Relaxed surfaces of CdZn2F6 (P42/mnm)

Miller indices refer to the conventional cell with roughly a = 4.9 Å, c = 9.6 Å. A slab's termination, or an adsorbate's site, needn't be the most stable one. Unless it was free, the lattice is the bulk crystal's, which may come from another functional.

A (101) slab (6 Cd, 36 F and 12 Zn atoms), relaxed in r2SCAN:
54
Lattice="4.8499 0 0 0 10.852 0 0 0 26.3911" pbc="T T F"
F 1.833 1.952 7.076
F 0.592 7.378 7.076
F 3.918 4.192 7.32
F 3.357 9.618 7.32
Zn 2.499 0.336 7.681
Zn 4.776 5.762 7.681
Cd 2.486 3.264 8.715
Cd 4.789 8.69 8.715
F 1.445 5.222 8.8
F 0.98 10.648 8.8
F 3.536 1.321 9.068
F 3.738 6.747 9.068
F 0.967 2.557 10.227
F 1.457 7.983 10.227
Zn 0.037 0.701 10.378
Zn 2.388 6.127 10.378
F 3.451 4.349 10.465
F 3.824 9.775 10.465
F 0.973 5.386 11.542
F 1.452 10.812 11.542
Zn 0.022 3.606 11.726
Zn 2.403 9.032 11.726
F 4.037 1.768 11.87
F 3.238 7.194 11.87
F 1.442 3.097 13.107
F 0.983 8.523 13.107
Cd 2.425 1.091 13.196
Cd 0 6.517 13.196
F 3.867 4.511 13.284
F 3.408 9.937 13.284
F 0.813 0.414 14.521
F 1.612 5.84 14.521
Zn 2.447 4.002 14.665
Zn 4.828 9.428 14.665
F 3.398 2.222 14.849
F 3.877 7.648 14.849
F 1.026 3.26 15.926
F 1.399 8.686 15.926
Zn 4.813 1.481 16.013
Zn 2.462 6.907 16.013
F 3.392 5.051 16.164
F 3.882 10.477 16.164
F 1.313 0.861 17.323
F 1.112 6.287 17.323
F 3.87 2.386 17.591
F 3.405 7.812 17.591
Cd 0.061 4.344 17.676
Cd 2.364 9.77 17.676
Zn 2.351 1.846 18.71
Zn 0.074 7.272 18.71
F 1.493 3.416 19.071
F 0.932 8.842 19.071
F 3.017 0.23 19.315
F 4.258 5.656 19.315

A (110) slab (6 Cd, 36 F and 12 Zn atoms), relaxed in r2SCAN:
54
Lattice="6.8587 0 0 0 9.708 0 0 0 24.048" pbc="T T F"
F 0 0 7.337
F 0 3.112 7.287
F 0 6.596 7.287
F 2.132 1.768 8.422
F 4.727 1.768 8.422
F 2.132 7.94 8.422
F 4.727 7.94 8.422
Cd 3.429 0 8.532
Zn 0 1.6 8.454
Cd 0 4.854 8.541
F 2.233 4.854 8.546
F 4.626 4.854 8.546
Zn 0 8.108 8.454
Zn 3.429 3.25 8.706
Zn 3.429 6.458 8.706
F 0 0 9.818
F 0 3.077 10.009
F 0 6.631 10.009
F 3.429 0 10.741
F 3.429 3.1 10.655
F 3.429 6.608 10.655
Cd 0 0 12.024
Zn 3.429 1.584 12.024
F 1.428 1.722 12.024
F 5.431 1.722 12.024
Zn 0 3.215 12.024
F 1.251 4.854 12.024
Cd 3.429 4.854 12.024
F 5.608 4.854 12.024
Zn 0 6.493 12.024
F 1.428 7.986 12.024
F 5.431 7.986 12.024
Zn 3.429 8.124 12.024
F 3.429 0 13.307
F 3.429 3.1 13.393
F 3.429 6.608 13.393
F 0 3.077 14.039
F 0 6.631 14.039
F 0 0 14.23
Zn 3.429 3.25 15.342
Zn 3.429 6.458 15.342
Cd 3.429 0 15.516
Cd 0 4.854 15.507
F 2.233 4.854 15.502
F 4.626 4.854 15.502
Zn 0 1.6 15.594
F 2.132 1.768 15.626
F 4.727 1.768 15.626
F 2.132 7.94 15.626
F 4.727 7.94 15.626
Zn 0 8.108 15.594
F 0 0 16.711
F 0 3.112 16.761
F 0 6.596 16.761

A (100) slab (6 Cd, 36 F and 12 Zn atoms), relaxed in r2SCAN:
54
Lattice="4.8499 0 0 0 9.708 0 0 0 28.4911" pbc="T T F"
F 1.853 3.074 7.103
F 1.853 6.634 7.103
F 1.48 0 7.363
Cd 2.49 4.854 8.126
Zn 2.272 1.571 8.197
Zn 2.272 8.137 8.197
F 3.376 0 8.932
F 3.502 3.083 9.091
F 3.502 6.625 9.091
F 1.008 1.732 9.722
F 0.907 4.854 9.703
F 1.008 7.976 9.722
Cd 4.753 0 10.631
Zn 4.823 3.243 10.598
Zn 4.823 6.465 10.598
F 3.899 4.854 11.428
F 3.765 1.76 11.569
F 3.765 7.948 11.569
F 1.35 3.133 12.084
F 1.35 6.575 12.084
F 1.457 0 12.188
Zn 2.371 1.628 13.029
Cd 2.397 4.854 13.043
Zn 2.371 8.08 13.029
F 3.295 0 13.863
F 3.404 3.109 13.999
F 3.404 6.599 13.999
F 0.979 1.745 14.492
F 0.979 7.963 14.492
F 0.87 4.854 14.628
Cd 4.822 0 15.448
Zn 4.796 3.226 15.463
Zn 4.796 6.482 15.463
F 3.881 4.854 16.303
F 3.775 1.721 16.407
F 3.775 7.987 16.407
F 1.34 3.094 16.922
F 1.34 6.614 16.922
F 1.474 0 17.064
Zn 2.398 1.611 17.893
Cd 2.328 4.854 17.861
Zn 2.398 8.097 17.893
F 3.332 0 18.788
F 3.433 3.122 18.769
F 3.433 6.586 18.769
F 1.077 1.771 19.4
F 1.077 7.937 19.4
F 0.951 4.854 19.559
Zn 4.697 3.283 20.294
Zn 4.697 6.425 20.294
Cd 0.065 0 20.365
F 3.905 4.854 21.128
F 4.278 1.78 21.388
F 4.278 7.927 21.388

A (201) slab (10 Cd, 60 F and 20 Zn atoms), relaxed in r2SCAN:
90
Lattice="4.8499 0 0 0 20.0125 0 0 0 27.7384" pbc="T T F"
F 0.547 6.844 7.19
F 3.874 3.747 7.995
F 0.584 10.354 7.987
Zn 4.765 5.339 8.104
F 1.793 1.353 8.302
Cd 0.015 8.424 8.593
F 0.932 13.124 8.98
F 3.436 18.332 9.125
F 3.673 6.623 9.167
Zn 2.504 19.897 9.2
F 1.435 4.972 9.279
Zn 0.11 11.456 9.483
F 0.776 16.074 9.473
Cd 2.495 3.004 9.553
F 3.726 9.795 9.946
F 1.437 7.912 10.21
Zn 0.151 14.431 10.174
F 3.599 1.191 10.266
F 1.019 19.542 10.422
F 3.854 12.753 10.536
Zn 2.426 6.137 10.658
Cd 4.749 17.573 10.728
F 1.376 10.888 10.917
F 3.526 4.445 11.001
F 1.035 2.61 11.223
F 3.738 15.633 11.307
Zn 2.432 9.247 11.43
Zn 0.067 0.792 11.687
F 1.38 14.187 11.72
F 3.336 7.482 11.85
F 1.037 5.631 11.972
F 3.804 19.106 12.11
Cd 2.502 12.339 12.224
F 1.459 17.256 12.363
Zn 0.052 3.931 12.452
F 3.515 10.421 12.7
Zn 2.445 15.494 12.833
F 4.037 2.171 12.909
F 1.072 8.986 12.923
F 1.438 0.322 13.036
Cd 0.028 7.066 13.365
F 3.551 13.839 13.449
Zn 2.443 18.627 13.526
F 3.85 5.125 13.767
F 0.964 11.96 13.767
F 1.425 3.714 13.971
F 3.389 16.892 13.972
Zn 0.018 10.224 14.213
F 1.126 15.012 14.29
Cd 2.453 1.773 14.373
F 3.863 8.517 14.702
F 1.612 6.668 14.83
F 3.497 19.865 14.815
Zn 0.02 13.357 14.905
F 1.09 18.43 15.039
Zn 2.477 4.908 15.286
F 3.884 11.595 15.375
Cd 0.077 16.513 15.514
F 1.379 9.746 15.629
F 3.462 3.208 15.767
F 0.911 1.357 15.889
F 3.805 14.665 16.018
Zn 2.492 8.047 16.051
Zn 0.007 19.605 16.308
F 1.313 13.219 16.431
F 3.46 6.229 16.516
F 1.101 4.394 16.738
F 3.801 17.963 16.821
Cd 2.324 11.278 17.011
Zn 0.001 2.702 17.08
F 1.429 16.099 17.202
F 3.444 9.309 17.316
F 3.862 0.927 17.528
F 1.174 7.648 17.473
Zn 2.576 14.42 17.564
F 1.301 19.057 17.793
Cd 0.07 5.835 18.185
F 3.201 12.777 18.266
Zn 2.535 17.396 18.256
F 3.86 3.867 18.46
Zn 0.079 8.955 18.538
F 1.248 2.216 18.572
F 1.011 10.52 18.613
F 3.357 15.728 18.759
Cd 2.44 0.415 19.145
F 4.218 7.486 19.437
Zn 2.34 3.5 19.634
F 1.449 5.092 19.743
F 3.009 18.497 19.752
F 2.972 1.995 20.549

A (102) slab (6 Cd, 36 F and 12 Zn atoms), relaxed in r2SCAN:
54
Lattice="4.8499 0 0 0 13.7233 0 0 0 25.1465" pbc="T T F"
F 3.307 11.423 7.238
F 3.567 8.262 7.776
F 1.856 0.869 7.852
Zn 2.448 12.846 8.06
Cd 4.577 10.035 8.364
F 3.378 5.524 8.664
F 0.853 11.962 8.802
Zn 2.529 7.213 8.999
F 4.267 2.775 9.052
F 1.455 9.091 9.349
Zn 4.746 4.516 9.616
F 0.899 6.342 9.696
F 3.413 13.455 9.665
Cd 2.424 1.835 9.756
F 3.779 10.784 10.281
F 1.552 3.75 10.516
Zn 0.039 12.567 10.611
F 3.266 7.93 10.725
F 0.909 0.673 10.959
Zn 2.328 9.695 11.133
F 3.952 4.901 11.411
F 1.442 11.483 11.484
Cd 0.058 6.856 11.75
F 3.355 2.19 11.885
F 0.899 8.839 12.224
Zn 2.457 3.927 12.396
F 4.117 13.074 12.413
F 1.692 5.809 12.734
Zn 0.033 1.232 12.751
F 3.324 10.044 12.922
F 0.93 2.969 13.261
Cd 2.483 12.027 13.397
F 1.527 0.258 13.736
F 3.867 7.4 13.663
Zn 4.753 9.188 14.013
F 3.334 4.487 14.187
F 0.841 10.953 14.422
Zn 2.464 6.315 14.536
F 3.977 1.409 14.631
F 1.354 8.099 14.866
Cd 4.849 3.324 15.39
Zn 2.321 0.643 15.531
F 0.988 5.427 15.482
F 3.324 12.541 15.45
F 3.88 9.791 15.798
F 1.842 2.384 16.095
Zn 0.104 11.669 16.147
F 3.278 6.92 16.345
F 0.953 13.358 16.482
Cd 2.152 8.848 16.783
Zn 0.023 6.037 17.086
F 4.281 4.29 17.294
F 1.142 10.62 17.371
F 0.882 7.46 17.909

A (211) slab (10 Cd, 60 F and 20 Zn atoms), relaxed in r2SCAN:
90
Lattice="10.852 0 0 4.3349 9.9405 0 0 0 26.2075" pbc="T T F"
F 6.2 8.024 7.289
F 9.001 2.22 7.808
F 7.138 5.198 8.047
F 9.681 6.969 8.053
Zn 8.26 3.827 8.474
Zn 4.92 8.646 8.452
F 1.411 0.556 8.596
Cd 7.676 7.238 8.727
Cd 10.845 2.218 8.902
F 10.143 4.333 8.853
F 14.079 9.192 8.893
F 12.576 6.391 9.187
F 4.227 4.599 9.385
F 2.023 2.925 9.475
Zn 10.614 6.195 9.552
F 8.267 9.351 9.588
Zn 2.935 1.179 9.749
F 5.754 7.645 9.928
F 4.833 1.661 10.065
F 7.482 3.186 10.158
Zn 2.553 4.908 10.272
F 10.869 8.099 10.284
Zn 10.074 9.862 10.423
F 8.705 6.202 10.514
Cd 13.046 8.361 10.679
F 7.61 0.491 10.818
F 10.119 1.922 10.942
Cd 5.395 3.687 10.919
F 11.541 5.072 11.052
F 3.38 6.557 11.246
F 2.082 0.773 11.455
F 4.133 9.116 11.688
Zn 8.257 2.204 11.797
F 3.313 3.757 11.849
Zn 5.123 7.304 11.825
F 6.121 5.497 11.881
F 9.631 9.514 12.298
F 8.818 4.08 12.406
Zn 8.026 5.971 12.406
F 7.013 7.76 12.396
Zn 11.095 0.987 12.461
F 6.373 2.388 12.48
F 12.425 8.157 12.907
F 9.835 6.739 13.047
Cd 10.852 4.732 13.104
Cd 7.593 9.703 13.104
F 11.869 2.726 13.161
F 9.279 1.308 13.301
F 4.479 7.077 13.727
Zn 10.609 8.477 13.746
F 3.839 1.704 13.812
Zn 2.826 3.493 13.802
F 12.886 5.384 13.802
F 5.556 9.891 13.91
F 4.731 3.968 14.326
Zn 5.729 2.161 14.383
F 7.539 5.707 14.359
Zn 13.447 7.26 14.41
F 6.719 0.349 14.52
F 8.77 8.692 14.752
F 7.472 2.908 14.961
F 10.163 4.393 15.155
Cd 5.457 5.778 15.288
F 11.585 7.543 15.266
F 14.094 8.974 15.389
Cd 8.658 1.104 15.528
F 2.147 3.263 15.693
Zn 5.113 9.543 15.785
F 10.835 1.365 15.924
Zn 8.299 4.557 15.936
F 3.37 6.279 16.049
F 6.019 7.804 16.142
F 5.098 1.819 16.28
Zn 7.917 8.285 16.458
F 2.585 0.114 16.619
Zn 11.09 3.27 16.655
F 8.829 6.54 16.733
F 6.625 4.866 16.823
F 9.128 3.074 17.021
F 7.625 0.273 17.314
Cd 10.858 7.246 17.305
F 11.561 5.132 17.355
Cd 3.176 2.227 17.48
F 9.44 8.909 17.611
Zn 2.592 5.637 17.733
Zn 5.932 0.819 17.755
F 1.171 2.496 18.154
F 3.714 4.266 18.161
F 12.703 7.245 18.399
F 4.652 1.44 18.918
